Relaxed structures: GaAs0.5P0.5/Zn0.75Mg0.25S0.625Se0.375 on GaAs0.5P0.5(110)

Each layer is strained to the substrate's lattice, and an alloy is one quasirandom cell.

Bulk Zn0.75Mg0.25S0.625Se0.375, strained in its (110) plane (4 Mg, 10 S, 6 Se and 12 Zn atoms), relaxed in r2SCAN+rVV10:
32
Lattice="7.839 0 0 0 11.086 0 0 0 7.8453" pbc="T T T"
Zn 0.037 0.054 1.003
Zn 3.878 0.079 1.004
S 5.858 4.105 0.993
S 1.983 4.161 1.039
Zn 7.823 5.405 1.004
Zn 3.935 5.508 1.005
S 1.971 9.836 1.039
Se 5.863 9.756 0.983
S 0.009 1.415 2.917
S 3.908 1.416 2.915
Zn 1.965 2.746 2.914
Zn 5.873 2.686 2.858
Se 0.017 6.969 2.871
S 3.895 6.971 2.851
Zn 5.816 8.296 2.914
Zn 2.017 8.393 2.859
S 2.003 4.058 4.84
Zn 3.935 0.138 4.884
Zn 7.807 0.106 4.885
Se 5.841 3.999 4.903
Mg 0.043 5.438 4.865
Mg 3.881 5.592 4.864
Se 5.855 9.717 4.9
Se 1.969 9.789 4.863
S 3.956 1.357 6.894
S 7.802 1.357 6.892
Mg 1.968 2.756 6.881
S 3.958 6.88 6.94
Se 7.82 6.889 6.921
Zn 5.826 8.283 6.893
Zn 5.874 2.681 6.961
Mg 2.037 8.367 6.97

A superlattice of the two layers (16 As, 32 Ga, 8 Mg, 16 P, 20 S, 12 Se and 24 Zn atoms), relaxed in r2SCAN:
128
Lattice="7.839 0 0 0 11.086 0 0 0 31.3596" pbc="T T T"
As 1.974 4.218 0.957
As 5.871 4.174 1.001
P 5.859 9.743 1.026
As 1.973 9.769 1.033
Ga 7.786 11.076 1.022
Ga 3.967 0.036 1.094
Ga 3.932 5.613 1.095
Ga 7.835 5.573 1.162
As 7.823 1.471 2.949
Ga 2.015 2.834 2.944
P 3.94 1.468 2.965
Ga 5.83 2.875 3.042
P 3.937 7.048 2.973
P 7.823 7.05 2.986
Ga 1.962 8.378 3.02
Ga 5.877 8.415 2.981
Ga 3.919 0.042 4.856
As 1.974 4.271 4.906
P 5.864 4.284 4.928
Ga 7.793 5.642 4.879
Ga 3.964 5.687 4.92
P 1.977 9.762 4.926
P 5.867 9.772 4.916
Ga 0.005 11.083 4.895
As 7.825 1.455 6.85
Ga 5.877 2.911 6.842
As 3.935 1.455 6.853
Ga 1.963 2.865 6.88
P 3.937 7.045 6.867
As 7.831 7.045 6.869
Ga 2.014 8.409 6.851
Ga 5.834 8.45 6.88
Ga 7.787 0.049 8.833
Ga 3.925 5.725 8.837
P 5.864 9.775 8.844
Ga 3.972 0.095 8.879
As 1.979 4.264 8.866
As 5.867 4.264 8.873
Ga 0.001 5.676 8.883
As 1.975 9.778 8.867
P 3.941 1.442 10.813
As 7.825 1.443 10.823
Ga 2.014 2.8 10.813
P 3.937 7.051 10.799
P 7.824 7.053 10.788
Ga 5.878 8.417 10.785
Ga 5.832 2.856 10.873
Ga 1.963 8.367 10.857
Ga 3.923 0.051 12.721
As 1.971 4.282 12.74
Ga 7.793 5.649 12.671
Ga 3.964 5.688 12.733
P 5.868 9.767 12.737
Ga 0.001 0.008 12.79
P 5.867 4.279 12.763
P 1.975 9.767 12.769
Ga 5.878 2.851 14.646
Ga 2.004 8.336 14.637
Ga 5.838 8.319 14.598
As 3.922 1.437 14.72
Ga 1.963 2.832 14.677
As 0 6.958 14.703
P 3.922 6.971 14.711
As 0 1.433 14.764
S 5.858 4.113 16.649
Zn 0.001 5.431 16.568
Zn 3.918 5.54 16.571
S 1.98 9.671 16.609
Zn 3.856 0.018 16.657
S 1.981 4.113 16.669
Se 5.865 9.686 16.653
Zn 0.07 11.071 16.688
Zn 5.873 2.607 18.48
Zn 1.965 2.67 18.547
Se 0.02 6.879 18.535
S 3.894 6.872 18.529
Zn 2.022 8.279 18.478
S 0.014 1.334 18.604
S 3.903 1.333 18.587
Zn 5.812 8.19 18.572
Zn 3.933 0.057 20.55
Se 5.845 3.917 20.535
S 1.995 3.971 20.484
Mg 0.046 5.358 20.526
Mg 3.875 5.488 20.529
Se 5.854 9.635 20.545
Se 1.969 9.705 20.47
Zn 7.809 0.025 20.554
S 7.799 1.274 22.549
Mg 1.963 2.664 22.521
Zn 5.82 8.198 22.535
S 3.953 1.275 22.554
Zn 5.872 2.603 22.594
S 3.951 6.798 22.584
Se 7.815 6.807 22.576
Mg 2.029 8.278 22.571
S 5.857 4.031 24.466
S 1.98 4.083 24.508
Zn 7.823 5.331 24.508
Zn 3.932 5.427 24.493
S 1.968 9.731 24.495
Se 5.862 9.658 24.484
Zn 0.037 11.047 24.488
Zn 3.873 11.065 24.498
Zn 5.871 2.61 26.321
Zn 2.018 8.284 26.311
S 0.008 1.339 26.388
S 3.905 1.334 26.403
Zn 1.965 2.674 26.377
Se 0.016 6.867 26.398
S 3.894 6.864 26.362
Zn 5.812 8.196 26.417
Zn 7.791 0.01 28.335
S 1.995 3.969 28.312
Se 1.965 9.715 28.286
Zn 3.945 0.038 28.366
Se 5.846 3.906 28.372
Mg 0.039 5.353 28.415
Mg 3.886 5.483 28.384
Se 5.853 9.624 28.395
Mg 1.961 2.618 30.317
S 7.77 1.244 30.357
S 3.984 1.25 30.402
S 3.996 6.858 30.423
Se 7.775 6.883 30.436
Mg 2.039 8.278 30.361
Zn 5.877 2.65 30.472
Zn 5.813 8.367 30.518
